Relaxed structures from a DFT study of these cases:
- an O vacancy with added 2 F near the interface of amorphous Al2O3 on amorphous InGaZnO4
- an O vacancy near the interface of amorphous Al2O3 on amorphous InGaZnO4

They can include metastable forms and reference structures, such as a clean host or a free molecule. Learned potentials proposed many of the starting structures, and made any amorphous part.

A periodic cell (Al52F2Ga20In20O157Zn20, charge +2), relaxed in HSE06:
271
Lattice="11 0 0 0 11 0 0 0 25.6374" pbc="T T T"
O 7.622 9.391 0.069
O 0.188 9.884 0.201
In 2.748 4.056 0.514
Zn 3.425 0.55 0.701
F 5.319 8.654 0.746
F 6.834 6.839 0.793
Zn 6.372 10.584 0.801
In 9.349 8.975 1.03
O 4.052 5.569 1.115
In 3.492 7.63 1.117
O 1.38 7.726 1.083
O 5.821 3.145 1.157
Ga 5.851 5.151 1.16
In 0.081 6.111 1.19
O 9.146 5.027 1.419
O 9.179 3.559 1.512
Zn 0.246 2.85 1.591
O 0.025 0.967 1.658
O 2.936 2.255 1.664
O 3.175 9.866 1.696
Zn 1.331 9.667 1.8
O 1.045 4.468 2.185
O 5.49 0.241 2.33
O 9.72 7.395 2.49
Ga 5.896 2.001 2.554
O 8.815 10.267 2.64
O 6.418 5.472 2.941
O 4.338 7.678 3.076
Ga 10.297 0.2 3.163
Zn 8.46 5.869 3.208
O 7.476 1.723 3.392
Ga 2.925 2.022 3.497
O 0.419 9.689 3.515
In 4.232 9.871 3.534
O 1.155 6.686 3.645
Zn 8.898 2.807 3.791
O 4.731 2.596 3.892
Ga 10.803 7.911 3.929
Ga 1.411 4.847 3.998
Zn 5.089 4.621 4.114
O 2.912 0.373 4.237
Zn 2.956 7.074 4.311
In 6.04 7.327 4.342
In 7.498 10.79 4.288
O 1.663 2.989 4.374
O 9.379 4.493 4.371
O 6.041 9.374 4.432
O 10.144 1.393 4.546
O 3.278 5.131 4.581
O 7.932 6.844 5.017
Zn 1.609 10.143 5.047
O 3.003 8.803 5.144
O 6.324 4.046 5.527
Ga 5.623 2.35 5.646
Zn 0.148 2.899 5.698
O 10.656 8.038 5.705
O 8.813 10.098 5.75
O 6.638 0.899 5.925
O 0.887 4.914 5.883
In 8.298 4.958 6.069
O 5.071 6.784 6.143
In 2.765 4.058 6.434
O 4.057 2.311 6.598
In 8.767 8.218 6.72
In 9.851 0.514 6.815
Zn 0.328 6.53 6.759
O 0.901 10.714 6.767
In 3.932 8.298 6.961
Zn 2.709 0.897 7.114
O 9.685 2.623 7.059
O 1.462 2.549 7.218
O 4.225 10.386 7.31
O 9.439 6.249 7.402
Zn 5.651 5.451 7.508
O 1.811 7.654 7.606
In 6.448 10.815 7.713
O 7.04 8.777 7.807
O 7.404 4.476 7.878
Ga 0.878 9.251 7.929
O 4.011 4.489 8.014
O 8.437 0.431 8.394
O 10.168 8.894 8.493
O 6.046 1.898 8.604
In 8.056 2.584 8.573
Ga 4.377 2.716 8.588
In 0.241 3.067 8.846
O 3.325 1.159 9.091
Zn 8.563 5.551 9.08
O 4.222 8.322 9.054
Ga 3.91 10.215 9.202
O 10.938 1.057 9.376
O 5.918 6.133 9.366
O 1.995 9.756 9.356
Zn 2.28 7.579 9.598
O 9.455 3.84 9.662
In 6.318 8.175 9.687
O 5.705 10.406 9.823
O 1.66 3.948 10.034
Zn 1.645 0.533 10.053
Ga 9.999 7.965 10.12
O 8.333 7.114 10.24
In 9.39 0.225 10.447
O 4.502 3.429 10.4
Ga 4.708 5.29 10.438
O 0.491 6.966 10.413
Zn 6.047 1.299 10.549
O 7.958 1.736 10.662
O 3.216 6.412 10.801
Ga 2.836 3.054 11.212
O 9.751 9.393 11.313
O 2.131 1.434 11.641
In 1.193 5.379 11.646
In 9.149 3.045 11.748
O 3.408 9.352 11.838
Zn 7.516 6.378 11.999
Ga 4.232 7.517 12.009
O 5.917 8.47 11.983
O 5.425 5.932 12.089
O 5.226 1.221 12.259
O 10.954 3.715 12.297
Zn 5 10.331 12.417
O 10.088 1.035 12.464
O 8.094 4.645 12.462
O 2.81 4.252 12.568
Ga 0.883 1.261 12.954
Ga 9.803 8.957 13.131
O 8.308 7.8 13.258
Ga 2.278 9.111 13.298
O 0.535 8.29 13.433
Zn 4.346 4.876 13.47
O 3.235 7.365 13.519
Ga 5.968 2.028 13.688
O 0.568 5.645 13.669
O 7.833 2.208 13.759
Ga 6.694 8.465 13.808
O 1.506 10.762 13.828
O 5.883 3.823 14.037
Al 0.049 4.024 14.098
Al 7.732 4.104 14.097
O 6.255 10.214 14.081
O 0.809 2.419 14.333
O 9.511 10.003 14.61
Al 0.636 7.015 14.68
In 9.302 1.1 14.802
O 9.412 3.85 14.867
O 7.447 5.612 15.074
O 3.102 9.266 15.08
O 5.722 7.631 15.236
O 4.117 5.716 15.345
Al 3.628 7.535 15.322
O 5.331 1.47 15.37
O 10.201 7.284 15.649
Al 1.923 10.477 15.562
Al 6.182 10.953 15.682
O 3.056 3.404 15.769
Al 5.809 5.729 15.848
O 1.972 6.795 15.764
O 0.673 4.265 16.016
Al 1.385 2.523 16.051
Al 2.449 5.056 16.056
Al 8.637 6.529 16.06
Al 9.824 9.023 16.118
O 7.817 0.351 16.23
O 2.232 1.008 16.27
O 8.161 8.281 16.338
O 0.489 9.7 16.322
Al 4.591 2.79 16.375
O 10.495 1.888 16.486
Al 9.792 3.592 16.673
O 5.724 4.134 16.782
O 5.534 9.779 16.807
Al 6.498 8.238 16.931
O 8.931 5.178 17.211
O 8.057 2.854 17.256
O 3.959 7.689 17.282
O 6.647 6.408 17.384
Al 7.262 4.374 17.62
O 2.743 10.203 17.704
Al 7.889 1.194 17.775
O 2.516 5.21 17.827
Al 4.184 9.334 17.835
O 4.281 1.958 17.888
O 1.535 2.587 18.025
Al 1.008 9.61 18.018
Al 2.632 1.069 18.098
Al 2.715 6.883 18.289
O 10.157 9.109 18.427
O 10.336 3.536 18.479
O 1.366 7.975 18.51
Al 10.882 1.801 18.612
Al 1.174 4.304 18.636
O 6.477 0.583 18.664
O 9.313 0.839 18.745
O 6.729 8.514 18.708
O 0.86 0.209 18.801
O 0.147 5.754 18.913
Al 7.213 6.812 19.146
Al 9.469 5.067 19.184
Al 10.707 7.462 19.217
O 7.453 4.775 19.34
O 8.956 6.855 19.312
Al 5.086 1.546 19.427
O 4.546 9.39 19.624
Al 9.48 10.3 19.585
Al 6.387 9.987 19.777
O 3.34 0.928 19.859
O 3.458 6.747 19.903
O 1.95 4.229 20.322
O 0.47 1.917 20.419
O 5.907 2.875 20.434
O 5.948 6.422 20.36
O 8.008 10.18 20.478
Al 0.984 0.192 20.673
Al 4.831 7.799 20.679
Al 6.165 4.678 20.775
O 5.576 0.399 20.895
O 9.77 4.685 20.902
O 0.144 7.515 20.93
O 2.11 9.754 20.857
Al 3.754 10.53 20.909
O 10.472 10.331 20.994
Al 2.968 5.499 21.053
Al 1.317 3.003 21.444
O 6.198 8.812 21.383
Al 6.586 1.743 21.7
Al 0.071 5.803 21.71
Al 1.681 8.151 21.736
O 4.397 4.662 21.779
O 3.656 8.11 22.029
O 1.814 6.285 22.113
Al 7.604 9.565 22.091
O 8.22 2.373 22.23
O 7.146 4.866 22.321
Al 8.883 4.242 22.367
O 0.972 0.437 22.497
O 2.68 2.427 22.501
O 0.49 4.001 22.596
O 3.821 10.92 22.73
Al 10.61 10.192 22.775
Al 4.138 3.308 22.899
O 9.837 6.026 22.95
O 9.093 9.076 22.905
O 7.131 0.144 22.971
O 5.537 2.198 23.104
O 0.749 8.818 23.241
Al 2.416 0.822 23.302
Al 5.376 10.976 23.601
Al 8.426 1.285 23.654
Al 6.619 5.8 23.736
Al 9.353 7.488 23.686
Al 4.192 8.104 23.674
O 7.664 7.18 24.033
O 5.523 9.263 24.007
O 9.917 0.432 24.068
O 9.354 3.845 24.114
O 5.237 6.779 24.217
Al 0.14 3.929 24.279
O 4.118 3.443 24.669
O 2.848 8.207 24.781
O 2.04 0.554 24.967
O 7.513 1.976 25.036
Al 5.68 2.508 25.036
Al 1.028 8.415 24.976
O 6.726 4.615 25.099
Al 6.505 8.1 25.086
O 5.153 0.742 25.229
O 1.093 5.056 25.245
O 10.281 7.572 25.225
O 0.358 2.511 25.279
Al 0.271 0.708 25.405
Ga 8.245 3.603 25.52

A periodic cell (Al52F2Ga20In20O157Zn20, charge +2), relaxed in HSE06:
271
Lattice="11 0 0 0 11 0 0 0 25.6374" pbc="T T T"
O 7.686 9.701 0.01
O 0.216 9.857 0.198
In 2.637 3.956 0.468
F 5.514 7.442 0.556
Zn 3.482 0.494 0.705
Zn 6.583 10.968 0.742
F 7.778 7.439 0.982
O 5.786 3.103 1.08
Ga 5.694 5.05 1.14
In 3.446 7.532 1.136
O 1.352 7.7 1.11
In 9.344 8.948 1.077
O 3.902 5.434 1.208
In 0.051 6.091 1.196
O 9.119 4.979 1.36
O 9.15 3.512 1.51
O 0.051 0.941 1.617
O 2.929 2.206 1.646
Zn 0.185 2.826 1.6
O 3.266 9.734 1.609
Zn 1.39 9.643 1.772
O 5.391 0.309 2.16
O 0.967 4.439 2.225
Ga 5.857 2.026 2.545
O 9.83 7.365 2.553
O 8.862 10.251 2.695
O 6.399 5.511 2.817
Ga 10.362 0.197 3.142
Zn 8.453 5.93 3.122
O 4.394 7.688 3.064
O 7.44 1.714 3.357
Ga 2.936 2.019 3.471
O 0.496 9.697 3.509
In 4.293 9.875 3.47
Zn 8.881 2.843 3.674
O 1.258 6.69 3.697
O 4.728 2.624 3.885
Ga 1.423 4.839 4.006
Ga 10.907 7.908 3.951
O 2.948 0.343 4.142
Zn 5.102 4.676 4.08
O 9.298 4.534 4.308
In 6.083 7.403 4.324
O 6.129 9.457 4.34
O 10.156 1.494 4.397
O 1.731 2.98 4.413
Zn 3.043 7.069 4.358
In 7.63 10.854 4.385
O 3.297 5.126 4.603
O 7.948 6.9 4.991
Zn 1.684 10.142 5.038
O 3.094 8.819 5.151
O 6.307 4.078 5.496
Ga 5.631 2.37 5.632
Zn 0.135 2.77 5.665
O 10.712 8.049 5.726
O 0.847 4.854 5.871
O 8.917 10.173 5.866
O 6.662 0.936 5.959
In 8.279 5 6.017
O 5.119 6.801 6.116
In 2.747 3.998 6.399
O 4.07 2.273 6.592
Zn 0.335 6.486 6.731
In 8.793 8.235 6.709
O 0.996 10.673 6.779
In 3.987 8.291 6.977
Zn 2.734 0.863 7.142
O 9.714 2.526 7.114
In 9.958 0.415 7.155
O 1.459 2.495 7.211
O 4.258 10.375 7.349
O 9.435 6.264 7.378
Zn 5.645 5.428 7.48
O 1.86 7.585 7.593
In 6.434 10.825 7.739
O 7.42 4.472 7.833
O 7.04 8.78 7.786
Ga 0.94 9.174 7.891
O 4.001 4.471 7.973
O 8.372 0.394 8.527
O 10.208 8.921 8.472
O 6.039 1.905 8.617
In 8.044 2.588 8.572
Ga 4.366 2.711 8.577
In 0.23 3.061 8.818
O 3.321 1.148 9.108
Zn 8.559 5.56 9.051
O 4.245 8.301 9.07
Ga 3.917 10.192 9.246
O 10.893 0.993 9.299
O 5.927 6.109 9.349
O 2.009 9.721 9.35
O 9.453 3.852 9.649
Zn 2.292 7.543 9.593
In 6.339 8.16 9.675
O 5.702 10.403 9.864
Zn 1.615 0.501 10.018
O 1.637 3.936 10.02
Ga 10.01 7.987 10.109
O 8.34 7.129 10.219
O 4.486 3.424 10.386
Ga 4.717 5.282 10.439
O 0.489 6.966 10.4
In 9.351 0.254 10.528
Zn 6.031 1.326 10.56
O 7.935 1.794 10.693
O 3.216 6.395 10.806
Ga 2.819 3.039 11.191
O 9.756 9.396 11.319
O 2.076 1.428 11.599
In 1.194 5.378 11.645
In 9.142 3.098 11.743
O 3.419 9.351 11.831
Zn 7.511 6.404 12.001
Ga 4.238 7.512 12.011
O 5.929 8.454 11.99
O 5.422 5.924 12.086
O 5.211 1.224 12.27
O 10.95 3.728 12.301
Zn 5.023 10.325 12.4
O 10.084 1.049 12.453
O 8.088 4.677 12.476
O 2.806 4.232 12.553
Ga 0.878 1.26 12.958
Ga 9.808 8.951 13.138
O 8.309 7.806 13.264
Ga 2.287 9.115 13.297
O 0.54 8.292 13.433
Zn 4.333 4.867 13.471
O 3.237 7.369 13.518
Ga 5.963 2.029 13.696
O 0.583 5.647 13.672
O 7.829 2.217 13.77
Ga 6.694 8.466 13.824
O 1.508 10.765 13.827
O 5.877 3.825 14.034
Al 0.046 4.031 14.107
Al 7.722 4.115 14.105
O 6.257 10.218 14.085
O 0.806 2.424 14.331
O 9.513 10.009 14.61
Al 0.636 7.018 14.683
In 9.284 1.104 14.82
O 9.406 3.867 14.87
O 7.434 5.621 15.08
O 3.097 9.268 15.079
O 5.714 7.636 15.243
O 4.11 5.718 15.344
Al 3.625 7.539 15.327
O 5.325 1.472 15.377
O 10.193 7.287 15.64
Al 1.917 10.475 15.568
Al 6.171 10.952 15.69
O 3.048 3.406 15.775
O 1.968 6.799 15.769
Al 5.798 5.739 15.858
O 0.667 4.267 16.022
Al 1.375 2.523 16.056
Al 2.444 5.06 16.065
Al 8.631 6.53 16.063
Al 9.819 9.025 16.119
O 7.809 0.346 16.236
O 2.22 1.007 16.276
O 8.157 8.285 16.344
O 0.484 9.698 16.33
Al 4.582 2.792 16.382
O 10.48 1.893 16.479
Al 9.776 3.594 16.678
O 5.714 4.139 16.785
O 5.524 9.776 16.812
Al 6.495 8.243 16.948
O 8.914 5.18 17.213
O 8.043 2.852 17.257
O 3.951 7.691 17.285
O 6.632 6.419 17.391
Al 7.25 4.373 17.626
O 2.737 10.202 17.711
Al 7.878 1.192 17.782
O 2.506 5.214 17.837
O 4.269 1.957 17.892
Al 4.18 9.332 17.85
O 1.519 2.588 18.029
Al 1.002 9.61 18.03
Al 2.622 1.068 18.107
Al 2.709 6.889 18.297
O 10.154 9.11 18.441
O 10.317 3.534 18.481
O 1.358 7.974 18.518
Al 10.872 1.804 18.629
Al 1.146 4.311 18.627
O 6.465 0.568 18.653
O 6.724 8.521 18.726
O 0.848 0.212 18.807
O 9.303 0.839 18.753
O 0.118 5.761 18.882
Al 9.451 5.073 19.192
Al 7.201 6.814 19.159
Al 10.697 7.46 19.228
O 7.438 4.792 19.338
O 8.943 6.862 19.329
Al 5.083 1.544 19.427
O 4.549 9.384 19.639
Al 9.48 10.302 19.594
Al 6.374 10.003 19.784
O 3.339 0.916 19.864
O 3.449 6.766 19.913
O 1.882 4.241 20.319
O 0.453 1.912 20.432
O 5.939 2.865 20.39
O 5.953 6.442 20.388
O 8.002 10.155 20.477
Al 0.974 0.193 20.686
Al 4.82 7.799 20.732
Al 6.134 4.673 20.77
O 2.085 9.756 20.837
O 5.582 0.41 20.893
O 9.762 4.674 20.906
O 0.139 7.497 20.942
Al 3.739 10.506 20.914
Al 2.942 5.491 21.02
O 10.456 10.341 21.017
Al 1.301 3.001 21.453
O 6.159 8.846 21.47
O 4.362 4.592 21.622
Al 6.545 1.764 21.705
Al 0.059 5.791 21.735
Al 1.686 8.152 21.743
O 3.621 8.184 22.041
O 1.816 6.272 22.119
Al 7.628 9.551 22.083
O 8.21 2.294 22.238
O 7.161 4.823 22.308
Al 8.869 4.182 22.357
O 0.995 0.429 22.512
O 2.682 2.429 22.491
O 0.458 3.986 22.609
O 3.853 10.893 22.731
Al 10.624 10.183 22.794
Al 4.117 3.372 22.875
O 9.097 9.048 22.916
O 7.076 0.059 23.039
O 9.805 5.998 22.972
O 5.574 2.371 23.079
O 0.765 8.815 23.246
Al 2.453 0.82 23.304
Al 5.358 10.703 23.64
Al 8.393 1.235 23.681
Al 6.574 5.8 23.671
O 4.983 6.359 23.706
Al 9.317 7.458 23.704
Al 4.164 7.863 23.676
O 7.576 7.215 24.042
O 9.918 0.425 24.075
O 9.306 3.784 24.123
Al 0.088 3.911 24.287
O 5.441 9.053 24.25
O 4.059 3.417 24.659
O 2.824 8.035 24.788
Al 5.595 2.441 24.948
O 2.08 0.532 24.97
Al 1.016 8.363 24.975
O 5.128 0.696 25.12
O 7.465 1.967 25.061
O 6.758 4.821 25.205
O 10.268 7.566 25.218
Al 6.766 8.238 25.247
O 0.415 2.506 25.278
O 1.025 5.05 25.251
Al 0.307 0.683 25.395
Ga 8.168 3.644 25.531

A periodic cell (Al52F2Ga20In20O157Zn20, charge +1, net moment 1 μB), relaxed in HSE06:
271
Lattice="11 0 0 0 11 0 0 0 25.6374" pbc="T T T"
Ga 8.35 3.694 0.057
O 7.618 9.395 0.084
O 0.176 9.891 0.18
In 2.715 4.055 0.511
Zn 3.462 0.566 0.703
F 5.287 8.685 0.725
F 6.781 6.855 0.793
Zn 6.399 10.632 0.793
In 9.348 9.001 1.043
O 4.023 5.578 1.115
In 0.006 6.099 1.121
In 3.464 7.638 1.122
O 1.351 7.723 1.082
O 5.816 3.178 1.201
O 9.052 5.117 1.18
Ga 5.823 5.159 1.151
Zn 0.188 2.847 1.598
O 9.2 2.977 1.613
O 0.236 0.906 1.695
O 2.983 2.265 1.659
O 3.172 9.881 1.704
Zn 1.322 9.723 1.792
O 1.026 4.489 2.154
O 5.514 0.254 2.34
O 9.691 7.419 2.494
Ga 5.851 2.025 2.579
O 8.794 10.388 2.597
O 6.4 5.491 2.938
Zn 8.457 5.795 3.043
Ga 10.325 0.227 3.146
O 4.33 7.686 3.074
Ga 2.888 2.015 3.48
O 0.392 9.68 3.514
In 4.23 9.878 3.533
Zn 8.904 2.811 3.585
O 7.298 1.845 3.655
O 1.145 6.694 3.672
O 4.67 2.618 3.908
Ga 10.783 7.903 3.927
Ga 1.383 4.853 3.972
Zn 5.056 4.635 4.095
O 2.898 0.375 4.25
O 1.622 2.989 4.338
O 9.326 4.504 4.305
Zn 2.95 7.078 4.311
In 6.052 7.337 4.319
In 7.483 10.837 4.301
O 6.047 9.389 4.418
O 10.107 1.411 4.523
O 3.247 5.131 4.575
O 7.929 6.875 5.026
Zn 1.59 10.126 5.037
O 2.999 8.808 5.147
Ga 5.652 2.35 5.602
O 6.24 4.103 5.569
Zn 0.118 2.889 5.664
O 10.659 8.048 5.71
O 8.805 10.089 5.726
O 0.861 4.89 5.872
O 6.624 0.89 5.997
In 8.276 4.975 6.004
O 5.062 6.791 6.119
In 2.756 4.034 6.406
O 4.081 2.304 6.596
Zn 0.318 6.517 6.734
In 8.744 8.203 6.686
In 9.835 0.5 6.785
O 0.884 10.705 6.761
In 3.926 8.285 6.958
Zn 2.726 0.884 7.084
O 9.71 2.594 7.077
O 1.466 2.522 7.188
O 4.209 10.37 7.319
Zn 5.644 5.392 7.434
O 9.433 6.243 7.38
O 1.803 7.642 7.602
In 6.436 10.81 7.75
O 7.428 4.453 7.837
O 7.042 8.78 7.814
Ga 0.864 9.238 7.913
O 3.985 4.483 8.009
O 8.444 0.42 8.4
O 10.157 8.888 8.492
O 6.046 1.9 8.637
In 8.059 2.573 8.558
Ga 4.369 2.704 8.565
In 0.239 3.047 8.812
Zn 8.564 5.537 9.041
O 3.317 1.149 9.088
O 4.217 8.311 9.059
Ga 3.896 10.203 9.206
O 5.909 6.106 9.312
O 10.941 1.063 9.421
O 1.981 9.739 9.353
Zn 2.26 7.572 9.589
O 9.456 3.831 9.655
In 6.309 8.14 9.665
O 5.686 10.401 9.847
O 1.644 3.929 10.027
Zn 1.648 0.52 10.055
Ga 9.984 7.952 10.104
O 8.322 7.091 10.228
In 9.38 0.21 10.437
O 4.488 3.42 10.388
Ga 4.69 5.282 10.388
O 0.476 6.955 10.414
Zn 6.036 1.32 10.557
O 7.96 1.723 10.673
O 3.203 6.404 10.787
Ga 2.829 3.042 11.201
O 9.742 9.38 11.305
O 2.138 1.42 11.649
In 1.185 5.363 11.631
In 9.156 3.044 11.728
O 3.406 9.346 11.835
O 5.42 5.92 12.049
Zn 7.509 6.361 11.982
Ga 4.226 7.506 11.992
O 5.914 8.457 11.981
O 5.222 1.218 12.268
O 10.957 3.699 12.299
Zn 5.017 10.321 12.382
O 10.086 1.026 12.508
O 8.1 4.636 12.461
O 2.807 4.244 12.558
Ga 0.89 1.254 12.963
Ga 9.803 8.94 13.117
O 8.306 7.786 13.249
Ga 2.287 9.11 13.303
Zn 4.348 4.876 13.447
O 0.541 8.285 13.43
O 3.249 7.36 13.516
Ga 5.962 2.029 13.694
O 0.567 5.636 13.658
O 7.823 2.206 13.771
Ga 6.692 8.455 13.799
O 1.512 10.756 13.846
O 5.881 3.827 14.036
Al 0.057 4.015 14.097
Al 7.738 4.094 14.096
O 6.262 10.206 14.078
O 0.84 2.425 14.333
O 9.513 9.987 14.595
Al 0.643 7.004 14.669
In 9.31 1.093 14.78
O 9.42 3.842 14.866
O 7.454 5.604 15.074
O 3.103 9.254 15.087
O 5.73 7.623 15.237
O 4.124 5.709 15.344
Al 3.635 7.526 15.322
O 5.336 1.464 15.378
O 10.205 7.273 15.635
Al 1.929 10.465 15.582
Al 6.192 10.946 15.678
O 3.065 3.399 15.782
Al 5.816 5.72 15.846
O 1.976 6.786 15.754
O 0.68 4.263 16.019
Al 1.391 2.519 16.056
Al 2.455 5.052 16.06
Al 8.643 6.518 16.063
Al 9.828 9.012 16.089
O 7.829 0.342 16.224
O 2.236 1.002 16.28
O 8.175 8.274 16.344
O 0.482 9.693 16.337
Al 4.598 2.784 16.386
O 10.502 1.884 16.477
Al 9.797 3.584 16.675
O 5.734 4.128 16.787
O 5.54 9.772 16.804
Al 6.508 8.233 16.933
O 8.937 5.17 17.212
O 8.064 2.846 17.26
O 3.964 7.683 17.286
O 6.654 6.405 17.383
Al 7.272 4.367 17.628
O 2.743 10.191 17.701
Al 7.902 1.183 17.773
O 2.52 5.212 17.831
Al 4.192 9.329 17.839
O 4.287 1.952 17.898
O 1.54 2.587 18.03
Al 1.004 9.603 18.038
Al 2.636 1.063 18.109
Al 2.727 6.88 18.305
O 10.339 3.531 18.485
O 1.374 7.965 18.522
O 10.176 9.107 18.475
Al 10.892 1.8 18.625
Al 1.181 4.304 18.646
O 6.487 0.577 18.66
O 9.326 0.832 18.747
O 6.742 8.514 18.709
O 0.875 0.211 18.811
O 0.15 5.748 18.923
Al 9.473 5.061 19.204
Al 7.219 6.81 19.151
Al 10.711 7.456 19.238
O 7.46 4.775 19.344
O 8.961 6.851 19.313
Al 5.1 1.543 19.438
O 4.554 9.387 19.626
Al 9.487 10.303 19.611
Al 6.398 9.985 19.787
O 3.35 0.92 19.865
O 3.47 6.746 19.915
O 1.965 4.229 20.326
O 0.483 1.922 20.424
O 5.92 2.875 20.436
O 5.956 6.423 20.363
O 8.012 10.194 20.494
Al 0.993 0.196 20.689
Al 4.842 7.802 20.695
Al 6.171 4.679 20.793
O 5.59 0.399 20.894
O 9.765 4.695 20.924
O 2.115 9.757 20.862
Al 3.767 10.526 20.922
O 0.138 7.509 20.951
O 10.476 10.349 21.018
Al 2.974 5.501 21.067
O 6.212 8.82 21.385
Al 1.331 3.006 21.453
Al 6.609 1.744 21.712
Al 0.07 5.797 21.743
O 4.404 4.665 21.785
Al 1.677 8.16 21.753
O 3.662 8.132 22.034
O 1.821 6.294 22.122
Al 7.598 9.604 22.12
O 8.231 2.405 22.217
O 7.143 4.883 22.337
Al 8.877 4.247 22.402
O 0.988 0.453 22.505
O 2.693 2.436 22.508
O 0.503 4.011 22.595
O 3.843 10.935 22.733
Al 10.606 10.22 22.804
Al 4.151 3.315 22.918
O 9.088 9.092 22.922
O 7.157 0.199 22.982
O 9.828 6.013 22.982
O 5.544 2.204 23.102
O 0.75 8.835 23.243
Al 2.436 0.828 23.306
Al 5.399 0.041 23.619
Al 8.461 1.397 23.7
Al 9.336 7.494 23.693
Al 4.196 8.152 23.682
Al 6.606 5.799 23.767
O 5.543 9.308 23.995
O 9.936 0.48 24.081
O 9.366 3.768 24.133
O 7.654 7.183 24.051
O 5.231 6.813 24.211
Al 0.146 3.912 24.28
O 4.13 3.466 24.679
O 2.844 8.234 24.782
O 2.081 0.523 24.965
Al 1.021 8.424 24.983
O 7.537 2.064 25.065
Al 5.749 2.597 25.058
O 6.695 4.588 25.098
Al 6.492 8.121 25.091
O 5.189 0.797 25.245
O 1.089 5.076 25.209
O 10.271 7.599 25.214
O 0.457 2.514 25.285
Al 0.326 0.715 25.419
